Relaxed structures from a DFT study of the reaction O-Hf(C5H5)(NMe2)2* + OH → O-Hf(C5H5)(NMe2)(NMeCH2)* + H2O (hydrogen abstraction by a radical; following O-H* + HfCp(NMe2)3 → O-Hf(C5H5)(NMe2)2* + HNMe2; the grafted Hf is bonded to one O of the surface) on α-cristobalite SiO2(101) with 4.9 single silanols per nm²

They can include metastable forms and reference structures, such as a clean host or a free molecule. Learned potentials proposed many of the starting structures, and made any amorphous part.

A slab (C9H31HfN2O64Si32, net moment 1 μB), relaxed in r2SCAN+rVV10 with the first 40 atoms held:
139
Lattice="12.8567 0 0 -2.0524 12.6918 0 0 0 27.5" pbc="T T F"
H 7.08 2.814 6
H 3.353 5.987 6
H -0.375 9.16 6
H 8.755 12.333 6
H 1.73 0.184 6.474
H 10.859 3.357 6.474
H 7.132 6.53 6.474
H 3.405 9.703 6.474
O 5.86 1.102 7.332
O 2.133 4.275 7.332
O 11.262 7.448 7.332
O 7.535 10.621 7.332
Si 6.589 2.542 7.355
Si 2.862 5.715 7.355
Si -0.866 8.888 7.355
Si 8.264 12.061 7.355
Si 2.254 0.294 7.843
O 9.266 0.518 7.774
Si 11.383 3.467 7.843
O 5.539 3.691 7.774
Si 7.656 6.64 7.843
O 1.812 6.864 7.774
Si 3.929 9.813 7.843
O 10.942 10.037 7.774
O 0 2.816 7.898
O 9.129 5.989 7.898
O 5.402 9.162 7.898
O 1.675 12.335 7.898
Si 5.232 0.017 8.345
O 2.383 1.84 8.29
Si 1.505 3.19 8.345
O 11.512 5.013 8.29
Si 10.634 6.363 8.345
O 7.785 8.186 8.29
Si 6.907 9.536 8.345
O 4.058 11.358 8.29
O 7.806 2.577 8.414
O 4.078 5.75 8.414
O 0.351 8.923 8.414
O 9.48 12.096 8.414
Si 9.107 1.72 8.854
O 10.408 2.677 8.863
Si 5.377 4.893 8.855
O 6.68 5.847 8.864
Si 1.649 8.067 8.852
O 2.954 9.018 8.864
Si 10.778 11.238 8.853
O -0.775 12.193 8.864
O 5.259 0.613 9.844
O 1.522 3.842 9.817
O 10.66 7.005 9.823
O 6.92 10.177 9.826
O 1.439 7.501 10.349
O 10.567 10.668 10.348
O 8.932 1.155 10.357
O 5.186 4.33 10.359
O 0.099 2.143 11.226
O 9.175 5.346 11.216
O 5.447 8.523 11.23
Si 4.603 0.393 11.3
Si 0.848 3.579 11.252
Si 9.971 6.757 11.254
Si 6.245 9.935 11.268
O 1.727 11.695 11.334
O 3.609 1.641 11.581
O -0.196 4.762 11.594
O 8.956 7.963 11.585
O 5.238 11.148 11.614
Si 9.397 1.378 11.894
Si 5.651 4.547 11.897
Si 1.904 7.706 11.885
Si 11.053 10.854 11.882
O 3.377 7.084 12.111
O -0.343 10.22 12.099
O 10.871 0.776 12.158
O 7.121 3.937 12.153
O 9.508 2.947 12.266
O 5.762 6.113 12.275
O 2.017 9.256 12.308
O -1.678 12.418 12.278
O 5.758 0.415 12.434
Si 12.426 1.12 12.377
O 2.015 3.622 12.371
Si 8.669 4.319 12.37
O 11.121 6.756 12.393
Si 4.916 7.486 12.362
O 7.403 9.928 12.397
Si 1.183 10.644 12.456
Si 3.337 2.757 12.717
Si -0.413 5.892 12.736
Si 8.729 9.073 12.746
O 8.341 0.608 12.836
O 4.596 3.763 12.847
O 0.857 6.887 12.815
O 9.99 10.081 12.828
Si 5.049 12.261 12.784
O -0.172 1.823 13.83
O 8.897 5.029 13.823
O 5.073 8.184 13.826
O 1.359 11.274 13.917
H 0.757 1.835 14.107
O 2.952 2.005 14.115
H 3.332 1.126 14.243
H 9.799 4.985 14.169
O -0.737 5.172 14.163
H 8.696 7.414 14.25
H 5.96 8.22 14.206
O 8.43 8.337 14.166
O 4.926 11.56 14.237
H -0.415 4.271 14.284
H 4.709 10.621 14.275
H 2.737 7.739 14.744
H 1.13 8.477 14.899
H 10.576 10.706 15.302
H -1.097 12.008 15.263
H 5.112 0.949 15.452
C 2.009 8.134 15.455
Hf 1.447 10.909 15.904
C -1.49 11.194 15.886
H 1.678 7.32 16.109
N 2.592 9.228 16.239
N -0.439 10.256 16.239
C 4.7 0.409 16.291
H 2.614 1.192 16.463
H 11.148 8.591 16.464
C 3.386 0.526 16.819
H 10.9 11.65 16.773
H 4.054 7.839 16.883
C 3.693 8.857 16.946
H 4.353 11.82 16.877
C -0.947 9.154 17.023
C 3.341 12.146 17.061
H -0.143 8.465 17.287
H 4.21 9.583 17.553
C 1.229 12.344 17.929
H -1.417 9.499 17.956
C 2.464 11.678 18.073
H 0.35 12.199 18.539
H 2.692 10.922 18.81

A slab (C9H33HfN2O65Si32, net moment 1 μB), relaxed in r2SCAN+rVV10 with the first 40 atoms held:
142
Lattice="12.8567 0 0 -2.0524 12.6918 0 0 0 27.5" pbc="T T F"
H 7.08 2.814 6
H 3.353 5.987 6
H -0.375 9.16 6
H 8.755 12.333 6
H 1.73 0.184 6.474
H 10.859 3.357 6.474
H 7.132 6.53 6.474
H 3.405 9.703 6.474
O 5.86 1.102 7.332
O 2.133 4.275 7.332
O 11.262 7.448 7.332
O 7.535 10.621 7.332
Si 6.589 2.542 7.355
Si 2.862 5.715 7.355
Si -0.866 8.888 7.355
Si 8.264 12.061 7.355
Si 2.254 0.294 7.843
O 9.266 0.518 7.774
Si 11.383 3.467 7.843
O 5.539 3.691 7.774
Si 7.656 6.64 7.843
O 1.812 6.864 7.774
Si 3.929 9.813 7.843
O 10.942 10.037 7.774
O 0 2.816 7.898
O 9.129 5.989 7.898
O 5.402 9.162 7.898
O 1.675 12.335 7.898
Si 5.232 0.017 8.345
O 2.383 1.84 8.29
Si 1.505 3.19 8.345
O 11.512 5.013 8.29
Si 10.634 6.363 8.345
O 7.785 8.186 8.29
Si 6.907 9.536 8.345
O 4.058 11.358 8.29
O 7.806 2.577 8.414
O 4.078 5.75 8.414
O 0.351 8.923 8.414
O 9.48 12.096 8.414
Si 10.778 11.239 8.846
Si 9.114 1.721 8.86
O 10.407 2.685 8.862
Si 5.374 4.89 8.867
O 6.68 5.844 8.863
Si 1.65 8.069 8.851
O 2.955 9.019 8.864
O -0.774 12.189 8.866
O 1.482 3.897 9.776
O 10.672 7.012 9.819
O 6.956 10.167 9.825
O 5.209 0.591 9.857
O 10.551 10.651 10.334
O 9.007 1.168 10.379
O 5.176 4.354 10.381
O 1.441 7.538 10.364
Si 0.877 3.661 11.241
O 9.158 5.368 11.203
Si 9.962 6.77 11.236
O 5.424 8.549 11.227
Si 6.243 9.947 11.245
O 0.177 2.201 11.298
Si 4.587 0.477 11.35
O 8.946 7.988 11.54
O 5.263 11.193 11.53
O 1.704 11.779 11.496
O 3.642 1.747 11.623
O -0.224 4.81 11.563
Si 9.459 1.415 11.924
Si 5.613 4.563 11.933
Si 1.892 7.743 11.903
Si 11.034 10.87 11.859
O 3.362 7.133 12.147
O -0.37 10.214 12.097
O 7.101 3.975 12.17
O -1.677 12.422 12.238
O 10.944 0.891 12.274
O 9.487 2.988 12.291
O 2.096 3.843 12.256
O 5.745 6.144 12.293
O 5.817 0.465 12.416
Si 8.644 4.355 12.368
O 11.096 6.782 12.396
Si 4.905 7.516 12.371
O 1.993 9.291 12.361
O 7.377 9.926 12.404
Si 12.528 1.172 12.454
Si 1.134 10.662 12.517
Si -0.426 5.918 12.719
Si 8.714 9.076 12.713
Si 5.09 12.282 12.722
O 8.404 0.596 12.836
Si 3.27 2.837 12.802
O 0.835 6.925 12.824
O 9.965 10.101 12.82
O 4.599 3.8 12.923
O 8.888 5.102 13.809
O 5.094 8.247 13.827
O 0.095 1.765 13.907
H 1.103 1.938 13.996
O 1.194 11.182 14.046
O 2.687 2.153 14.092
H 9.795 5.039 14.141
H 8.62 7.339 14.117
O 8.472 8.296 14.127
H 11.416 8.589 14.076
H 4.85 10.514 14.051
O 4.953 11.471 14.128
O -0.754 5.207 14.152
H 5.992 8.24 14.18
H -0.312 4.37 14.339
H 0.252 8.563 14.599
C -0.774 8.663 14.941
H 5.505 0.227 15.002
H 3.317 1.296 15.161
H 9.923 10.533 15.339
H 5.473 1.95 15.429
H 0.638 0.522 15.538
H -1.023 7.821 15.601
N -0.985 9.918 15.599
C 5.216 0.94 15.767
Hf 0.672 11.495 15.907
N 3.772 0.84 16.02
H 2.207 8.624 15.966
C 10.546 10.085 16.125
O -0.888 12.62 16.09
H 10.088 9.13 16.394
H 3.773 10.753 16.38
H 5.784 0.723 16.675
C 2.021 9.417 16.675
H 3.659 2.783 16.837
C 2.853 10.528 16.901
H 10.552 10.784 16.959
C 3.386 1.758 17.106
H 2.31 1.707 17.26
C 0.895 9.533 17.53
H 0.097 8.815 17.631
C 2.247 11.332 17.899
H 3.897 1.496 18.035
C 1.036 10.722 18.289
H 2.65 12.246 18.301
H 0.348 11.086 19.037

A slab (C9H33HfN2O65Si32, net moment 1 μB), relaxed in r2SCAN+rVV10 with the first 40 atoms held:
142
Lattice="12.8567 0 0 -2.0524 12.6918 0 0 0 27.5" pbc="T T F"
H 7.08 2.814 6
H 3.353 5.987 6
H -0.375 9.16 6
H 8.755 12.333 6
H 1.73 0.184 6.474
H 10.859 3.357 6.474
H 7.132 6.53 6.474
H 3.405 9.703 6.474
O 5.86 1.102 7.332
O 2.133 4.275 7.332
O 11.262 7.448 7.332
O 7.535 10.621 7.332
Si 6.589 2.542 7.355
Si 2.862 5.715 7.355
Si -0.866 8.888 7.355
Si 8.264 12.061 7.355
Si 2.254 0.294 7.843
O 9.266 0.518 7.774
Si 11.383 3.467 7.843
O 5.539 3.691 7.774
Si 7.656 6.64 7.843
O 1.812 6.864 7.774
Si 3.929 9.813 7.843
O 10.942 10.037 7.774
O 0 2.816 7.898
O 9.129 5.989 7.898
O 5.402 9.162 7.898
O 1.675 12.335 7.898
Si 5.232 0.017 8.345
O 2.383 1.84 8.29
Si 1.505 3.19 8.345
O 11.512 5.013 8.29
Si 10.634 6.363 8.345
O 7.785 8.186 8.29
Si 6.907 9.536 8.345
O 4.058 11.358 8.29
O 7.806 2.577 8.414
O 4.078 5.75 8.414
O 0.351 8.923 8.414
O 9.48 12.096 8.414
Si 10.777 11.238 8.848
Si 9.114 1.721 8.86
O 10.407 2.685 8.862
Si 5.374 4.89 8.867
O 6.68 5.845 8.863
Si 1.65 8.069 8.851
O 2.955 9.019 8.864
O -0.773 12.188 8.867
O 1.484 3.897 9.776
O 10.672 7.012 9.82
O 6.953 10.169 9.823
O 5.21 0.593 9.856
O 10.548 10.653 10.336
O 9.006 1.168 10.379
O 5.177 4.353 10.381
O 1.442 7.537 10.364
Si 0.878 3.659 11.24
O 9.158 5.368 11.204
Si 9.964 6.77 11.238
O 5.428 8.549 11.23
Si 6.244 9.95 11.246
Si 4.589 0.478 11.35
O 0.18 2.197 11.295
O 8.948 7.987 11.543
O 5.262 11.192 11.534
O 1.71 11.776 11.494
O 3.64 1.745 11.624
O -0.225 4.806 11.561
Si 9.46 1.414 11.923
Si 5.614 4.561 11.933
Si 1.894 7.74 11.903
Si 11.036 10.869 11.861
O 3.365 7.133 12.147
O -0.367 10.213 12.087
O 7.102 3.973 12.17
O -1.675 12.421 12.241
O 10.945 0.89 12.27
O 9.489 2.988 12.29
O 2.096 3.842 12.256
O 5.747 6.143 12.292
O 5.818 0.468 12.415
Si 8.645 4.354 12.369
O 11.098 6.78 12.397
Si 4.908 7.515 12.372
O 1.994 9.287 12.362
O 7.384 9.935 12.399
Si 12.53 1.171 12.453
Si 1.136 10.659 12.512
Si -0.425 5.913 12.717
Si 8.716 9.08 12.711
Si 5.09 12.285 12.724
O 8.406 0.596 12.835
Si 3.27 2.836 12.802
O 0.837 6.92 12.822
O 9.974 10.094 12.826
O 4.599 3.798 12.923
O 8.891 5.1 13.81
O 5.097 8.244 13.828
O 0.094 1.769 13.904
H 1.102 1.941 13.995
H -1.347 8.617 14.043
O 1.192 11.181 14.04
O 2.686 2.153 14.093
H 9.797 5.032 14.142
O -0.751 5.199 14.15
H 8.628 7.35 14.128
O 8.457 8.303 14.125
H 4.849 10.522 14.06
O 4.949 11.48 14.133
H 5.997 8.237 14.18
H -0.317 4.356 14.329
H 0.308 8.532 14.654
C -0.732 8.638 14.949
H 5.505 0.269 15
H 3.306 1.295 15.165
H 0.646 0.502 15.535
H 5.449 1.982 15.457
H -1.033 7.777 15.558
H 9.827 9.735 15.551
N -0.954 9.879 15.633
C 5.205 0.963 15.777
H 2.368 8.686 15.889
Hf 0.684 11.482 15.904
N 3.762 0.842 16.026
O -0.885 12.597 16.088
C 10.62 9.948 16.277
H 3.815 10.877 16.389
C 2.134 9.444 16.622
H 5.774 0.738 16.682
H 10.472 10.927 16.722
H 3.609 2.783 16.838
C 2.903 10.59 16.892
H 10.546 9.163 17.043
C 3.362 1.753 17.112
H 2.289 1.677 17.276
H 0.238 8.71 17.536
C 0.995 9.475 17.466
C 2.245 11.33 17.907
H 3.888 1.507 18.037
C 1.064 10.646 18.262
H 2.594 12.252 18.341
H 0.349 10.949 19.013

A slab (C9H33HfN2O65Si32, net moment 1 μB), relaxed in r2SCAN+rVV10 with the first 40 atoms held:
142
Lattice="12.8567 0 0 -2.0524 12.6918 0 0 0 27.5" pbc="T T F"
H 7.08 2.814 6
H 3.353 5.987 6
H -0.375 9.16 6
H 8.755 12.333 6
H 1.73 0.184 6.474
H 10.859 3.357 6.474
H 7.132 6.53 6.474
H 3.405 9.703 6.474
O 5.86 1.102 7.332
O 2.133 4.275 7.332
O 11.262 7.448 7.332
O 7.535 10.621 7.332
Si 6.589 2.542 7.355
Si 2.862 5.715 7.355
Si -0.866 8.888 7.355
Si 8.264 12.061 7.355
Si 2.254 0.294 7.843
O 9.266 0.518 7.774
Si 11.383 3.467 7.843
O 5.539 3.691 7.774
Si 7.656 6.64 7.843
O 1.812 6.864 7.774
Si 3.929 9.813 7.843
O 10.942 10.037 7.774
O 0 2.816 7.898
O 9.129 5.989 7.898
O 5.402 9.162 7.898
O 1.675 12.335 7.898
Si 5.232 0.017 8.345
O 2.383 1.84 8.29
Si 1.505 3.19 8.345
O 11.512 5.013 8.29
Si 10.634 6.363 8.345
O 7.785 8.186 8.29
Si 6.907 9.536 8.345
O 4.058 11.358 8.29
O 7.806 2.577 8.414
O 4.078 5.75 8.414
O 0.351 8.923 8.414
O 9.48 12.096 8.414
Si 10.778 11.239 8.847
Si 9.114 1.721 8.86
O 10.407 2.685 8.862
Si 5.374 4.89 8.866
O 6.68 5.845 8.863
Si 1.65 8.069 8.851
O 2.956 9.02 8.864
O -0.773 12.189 8.867
O 1.483 3.897 9.776
O 10.672 7.011 9.82
O 6.955 10.169 9.823
O 5.208 0.591 9.857
O 10.55 10.653 10.336
O 9.006 1.169 10.379
O 5.176 4.353 10.38
O 1.442 7.539 10.365
Si 0.875 3.661 11.24
O 9.156 5.369 11.204
Si 9.962 6.77 11.236
O 5.422 8.551 11.226
Si 6.24 9.95 11.243
O 0.175 2.2 11.296
Si 4.586 0.478 11.35
O 8.945 7.989 11.539
O 5.26 11.195 11.528
O 1.702 11.78 11.497
O 3.641 1.749 11.622
O -0.225 4.81 11.561
Si 9.457 1.415 11.923
Si 5.613 4.564 11.933
Si 1.892 7.744 11.904
Si 11.032 10.87 11.862
O -0.372 10.214 12.098
O 7.099 3.975 12.172
O 3.362 7.136 12.152
O -1.679 12.423 12.241
O 10.942 0.891 12.273
O 9.486 2.989 12.291
O 2.093 3.843 12.257
O 5.744 6.145 12.289
O 5.814 0.466 12.417
Si 8.643 4.356 12.369
O 11.095 6.782 12.397
Si 4.906 7.518 12.371
O 1.99 9.291 12.364
O 7.376 9.931 12.4
Si 12.526 1.173 12.453
Si 1.132 10.663 12.517
Si -0.427 5.917 12.717
Si 8.711 9.079 12.709
Si 5.088 12.283 12.721
O 8.402 0.597 12.835
Si 3.269 2.838 12.801
O 0.834 6.925 12.823
O 9.964 10.1 12.823
O 4.596 3.802 12.923
O 8.889 5.102 13.81
O 5.102 8.249 13.826
O 0.092 1.77 13.905
H 1.1 1.942 13.995
H 4.859 10.512 14.05
O 1.19 11.184 14.046
O 2.687 2.153 14.091
H 9.797 5.036 14.14
H 8.624 7.348 14.124
O 8.459 8.302 14.124
H 11.402 8.565 14.107
O 4.95 11.471 14.127
O -0.754 5.203 14.15
H 6.003 8.239 14.174
H -0.317 4.362 14.331
H 0.255 8.588 14.565
C -0.759 8.658 14.946
H 5.502 0.217 15.003
H 3.315 1.297 15.157
H 5.473 1.942 15.42
H 9.84 10.172 15.405
H 0.63 0.518 15.538
H -0.956 7.81 15.615
N -0.978 9.908 15.612
C 5.214 0.935 15.764
Hf 0.668 11.498 15.906
N 3.769 0.841 16.018
H 2.191 8.622 15.978
O -0.894 12.622 16.095
C 10.575 10.02 16.206
H 3.765 10.747 16.384
H 5.782 0.723 16.673
H 10.29 9.092 16.713
C 2.01 9.418 16.685
H 3.662 2.785 16.83
C 2.845 10.527 16.906
H 10.532 10.873 16.876
C 3.386 1.762 17.102
H 2.311 1.714 17.257
C 0.884 9.543 17.54
H 0.085 8.827 17.647
C 2.241 11.338 17.9
H 3.898 1.502 18.031
C 1.028 10.735 18.293
H 2.648 12.253 18.299
H 0.34 11.105 19.038

A slab (C9H31HfN2O64Si32, net moment 1 μB), relaxed in r2SCAN+rVV10 with the first 40 atoms held:
139
Lattice="12.8567 0 0 -2.0524 12.6918 0 0 0 27.5" pbc="T T F"
H 7.08 2.814 6
H 3.353 5.987 6
H -0.375 9.16 6
H 8.755 12.333 6
H 1.73 0.184 6.474
H 10.859 3.357 6.474
H 7.132 6.53 6.474
H 3.405 9.703 6.474
O 5.86 1.102 7.332
O 2.133 4.275 7.332
O 11.262 7.448 7.332
O 7.535 10.621 7.332
Si 6.589 2.542 7.355
Si 2.862 5.715 7.355
Si -0.866 8.888 7.355
Si 8.264 12.061 7.355
Si 2.254 0.294 7.843
O 9.266 0.518 7.774
Si 11.383 3.467 7.843
O 5.539 3.691 7.774
Si 7.656 6.64 7.843
O 1.812 6.864 7.774
Si 3.929 9.813 7.843
O 10.942 10.037 7.774
O 0 2.816 7.898
O 9.129 5.989 7.898
O 5.402 9.162 7.898
O 1.675 12.335 7.898
Si 5.232 0.017 8.345
O 2.383 1.84 8.29
Si 1.505 3.19 8.345
O 11.512 5.013 8.29
Si 10.634 6.363 8.345
O 7.785 8.186 8.29
Si 6.907 9.536 8.345
O 4.058 11.358 8.29
O 7.806 2.577 8.414
O 4.078 5.75 8.414
O 0.351 8.923 8.414
O 9.48 12.096 8.414
Si 10.776 11.239 8.845
Si 9.112 1.722 8.853
O 10.406 2.683 8.862
Si 5.374 4.889 8.864
O 6.679 5.845 8.863
Si 1.65 8.066 8.853
O 2.954 9.02 8.865
O -0.772 12.186 8.867
O 5.224 0.613 9.849
O 1.522 3.886 9.788
O 10.663 7.003 9.825
O 6.947 10.171 9.824
O 10.528 10.658 10.331
O 8.978 1.155 10.362
O 5.178 4.332 10.372
O 1.454 7.511 10.36
O 0.136 2.182 11.203
Si 0.879 3.627 11.235
O 9.147 5.374 11.224
O 5.448 8.527 11.228
Si 4.581 0.454 11.327
Si 9.971 6.768 11.255
Si 6.252 9.936 11.252
O 1.72 11.737 11.396
O 3.607 1.692 11.637
O -0.192 4.801 11.559
O 8.971 7.995 11.576
O 5.254 11.164 11.559
Si 9.442 1.403 11.898
Si 5.616 4.529 11.924
Si 1.902 7.715 11.902
Si 11.029 10.87 11.851
O -0.371 10.207 12.04
O 10.924 0.852 12.217
O 7.103 3.942 12.169
O 3.379 7.124 12.163
O -1.669 12.43 12.225
O 9.497 2.975 12.262
O 2.052 3.722 12.32
O 5.749 6.109 12.282
O 2.006 9.273 12.32
O 5.788 0.444 12.418
Si 12.5 1.172 12.379
Si 8.645 4.337 12.372
O 11.111 6.76 12.406
Si 4.929 7.49 12.368
O 7.392 9.942 12.403
Si 1.14 10.635 12.424
Si -0.411 5.898 12.727
Si 8.728 9.094 12.738
Si 5.073 12.281 12.721
O 8.384 0.599 12.82
Si 3.281 2.77 12.838
O 0.845 6.916 12.835
O 9.98 10.116 12.837
O 4.592 3.763 12.903
O 0.012 1.849 13.81
O 8.892 5.042 13.829
O 5.165 8.211 13.823
O 1.204 11.202 13.937
H 0.985 1.912 14.009
H 9.805 4.994 14.146
O -0.728 5.149 14.142
H 5.045 10.566 14.132
O 2.801 2.075 14.17
H 8.706 7.424 14.227
H 6.071 8.166 14.158
O 8.416 8.341 14.152
O 4.896 11.519 14.153
H -0.348 4.269 14.258
H -1.143 11.89 14.584
H 5.788 0.663 15.129
H 3.413 9.277 15.104
H 3.429 1.341 15.211
H 10.584 10.923 15.544
C -1.621 11.8 15.559
H 12.687 0.008 15.707
H 5.428 2.302 15.703
C 5.346 1.236 15.94
Hf 1.305 11.439 15.854
C 2.975 9.634 16.023
N 3.925 0.872 16.102
H 1.187 8.323 16.237
C 1.796 9.129 16.621
H 4.329 11.292 16.622
N -0.604 11.678 16.62
C 3.45 10.7 16.826
H 5.899 1.03 16.859
H 3.529 2.677 17.122
C 3.348 1.605 17.245
H 2.275 1.432 17.292
C 1.556 9.865 17.807
C 2.572 10.835 17.935
C -1.114 11.702 17.866
H 10.672 11.753 18.017
H 3.804 1.279 18.183
H 0.72 9.721 18.472
H 2.663 11.561 18.73
H -0.449 11.676 18.717
